Relaxed surfaces of Ca2OBr2 (Pnma)

Miller indices refer to the conventional cell with roughly a = 18.7 Å, b = 4.0 Å, c = 7.0 Å. A slab's termination, or an adsorbate's site, needn't be the most stable one. Unless it was free, the lattice is the bulk crystal's, which may come from another functional.

A (001) slab (16 Br, 16 Ca and 8 O atoms), relaxed in r2SCAN:
40
Lattice="4.0821 0 0 0 18.7898 0 0 0 30.6051" pbc="T T F"
Br 3.062 17.376 7.594
Ca 1.021 0.73 9.242
Ca 1.021 16.023 9.203
Br 1.021 3.831 9.36
O 3.062 1.103 10.136
Br 3.062 14.417 10.41
O 1.021 17.646 10.524
Br 1.021 10.716 10.986
Ca 3.062 2.984 11.146
Ca 3.062 18.114 11.443
Ca 3.062 12.231 12.508
Ca 3.062 8.736 12.614
Br 3.062 5.494 12.834
Br 1.021 1.661 12.937
O 1.021 8.298 13.545
O 3.062 10.572 13.852
Br 1.021 13.496 14.135
Br 3.062 17.173 14.263
Ca 1.021 6.487 14.645
Ca 1.021 10.196 14.769
Ca 1.021 0.801 15.836
Ca 1.021 15.882 15.96
Br 3.062 7.778 16.342
Br 1.021 4.101 16.47
O 3.062 1.177 16.753
O 1.021 17.693 17.06
Br 1.021 11.056 17.668
Br 3.062 14.889 17.771
Ca 3.062 18.131 17.991
Ca 3.062 2.836 18.097
Ca 3.062 8.719 19.162
Ca 3.062 12.379 19.459
Br 1.021 1.321 19.619
O 1.021 8.251 20.081
Br 3.062 5.022 20.195
O 3.062 10.498 20.469
Br 1.021 13.226 21.245
Ca 1.021 6.628 21.402
Ca 1.021 10.125 21.363
Br 3.062 7.981 23.011

A (101) slab (16 Br, 16 Ca and 8 O atoms), relaxed in r2SCAN with the first 10 atoms held:
40
Lattice="4.0821 0 0 0 19.9653 0 0 0 27.5723" pbc="T T F"
Ca 3.062 1.94 11.883
Br 1.021 4.682 12.649
Ca 1.021 9.894 12.583
Br 3.062 18.7 12.578
Br 3.062 11.711 13.71
Br 1.021 15.1 13.862
Br 3.062 2.164 14.923
Br 1.021 8.111 14.994
Ca 3.062 16.917 14.989
Ca 1.021 4.905 15.689
Br 1.021 12.696 7.611
Br 3.062 0.017 8.56
Br 1.021 5.677 8.584
Ca 3.062 14.521 8.648
Ca 1.021 2.613 9.373
Br 1.021 16.325 9.499
Ca 3.062 11.248 9.905
O 3.062 3.264 10.101
O 3.062 13.426 10.433
Ca 3.062 5.341 10.538
Ca 1.021 19.221 10.533
O 1.021 11.208 10.898
O 1.021 1.267 11.153
Br 3.062 8.378 11.204
Ca 1.021 13.373 11.432
Ca 3.062 13.438 16.14
O 3.062 5.579 16.419
Br 1.021 18.433 16.368
O 3.062 15.603 16.674
Ca 1.021 1.505 17.034
Ca 3.062 7.59 17.039
O 1.021 13.385 17.139
O 1.021 3.582 17.472
Ca 1.021 15.563 17.667
Br 3.062 10.486 18.074
Ca 3.062 4.233 18.199
Ca 1.021 12.29 18.925
Br 3.062 1.169 18.988
Br 1.021 6.828 19.012
Br 3.062 14.115 19.961

A (102) slab (32 Br, 32 Ca and 16 O atoms), relaxed in r2SCAN with the first 51 atoms held:
80
Lattice="4.0821 0 0 0 38.1809 0 0 0 32.0205" pbc="T T F"
Br 3.062 6.981 11.646
Br 1.021 24.706 11.891
Br 1.021 31.786 11.938
Ca 1.021 21.429 12.043
Br 1.021 3.22 12.33
Ca 1.021 11.968 12.514
Ca 1.021 17.841 12.715
O 3.062 21.973 12.91
Ca 1.021 8.371 13.132
Ca 3.062 33.39 13.352
O 1.021 19.788 13.573
Ca 3.062 23.92 13.768
Ca 3.062 29.792 13.969
Br 3.062 0.359 14.153
Ca 3.062 20.332 14.44
Br 3.062 9.975 14.545
Br 3.062 17.055 14.592
O 3.062 31.864 14.833
Br 1.021 34.78 14.837
Br 3.062 26.668 14.968
O 1.021 29.584 14.972
Br 1.021 6.212 15.213
Br 1.021 13.292 15.259
Ca 1.021 2.935 15.364
Br 1.021 22.908 15.651
Ca 1.021 31.655 15.835
Ca 1.021 37.528 16.037
O 3.062 3.479 16.232
Ca 1.021 28.058 16.453
Ca 3.062 14.896 16.673
O 1.021 1.294 16.895
Ca 3.062 5.426 17.089
Ca 3.062 11.298 17.291
Br 3.062 20.046 17.475
Ca 3.062 1.838 17.762
Br 3.062 29.662 17.867
Br 3.062 36.742 17.914
O 3.062 13.37 18.155
Br 1.021 16.286 18.159
Br 3.062 8.174 18.289
O 1.021 11.09 18.294
Br 1.021 25.899 18.535
Br 1.021 32.979 18.581
Ca 1.021 22.622 18.686
Br 1.021 4.414 18.973
Ca 1.021 13.162 19.157
Ca 1.021 19.034 19.359
O 3.062 23.166 19.554
Ca 1.021 9.564 19.775
Ca 3.062 34.583 19.995
O 1.021 20.981 20.216
Br 3.062 37.483 7.524
Br 1.021 4.859 8.484
Br 1.021 11.916 8.65
Ca 1.021 1.734 8.796
Ca 1.021 36.452 9.354
O 3.062 2.241 9.618
Ca 3.062 13.552 9.979
O 1.021 0.113 10.344
Ca 3.062 4.232 10.363
Ca 3.062 10.106 10.674
Br 3.062 18.873 10.858
Br 3.062 35.364 11.028
Ca 3.062 0.665 11.184
Br 1.021 15.119 11.202
O 3.062 12.153 11.542
O 1.021 9.895 11.642
Ca 3.062 25.053 20.489
Ca 3.062 30.956 20.538
Ca 3.062 21.517 21.046
Br 3.062 11.077 21.183
Br 3.062 18.292 21.208
O 3.062 32.99 21.417
O 1.021 30.732 21.518
Br 1.021 35.837 21.549
Br 3.062 27.694 22.043
Br 1.021 23.926 22.296
Ca 1.021 32.821 22.363
Ca 1.021 29.384 23.116
Br 3.062 31.014 24.44
